Relaxed crystal structures

Ga2S (P-3m1), relaxed in HSE06+D3:
{"group": "P-3m1", "cell": {"a": 3.535, "c": 4.918}, "sites": [["S", "1a", 0, 0, 0], ["Ga", "2d", "1/3", "2/3", 0.3178]]}

HgAs2 (P-3m1), relaxed in HSE06+D3:
{"group": "P-3m1", "cell": {"a": 3.544, "c": 6.643}, "sites": [["Hg", "1a", 0, 0, 0], ["As", "2d", "1/3", "2/3", 0.3971]]}
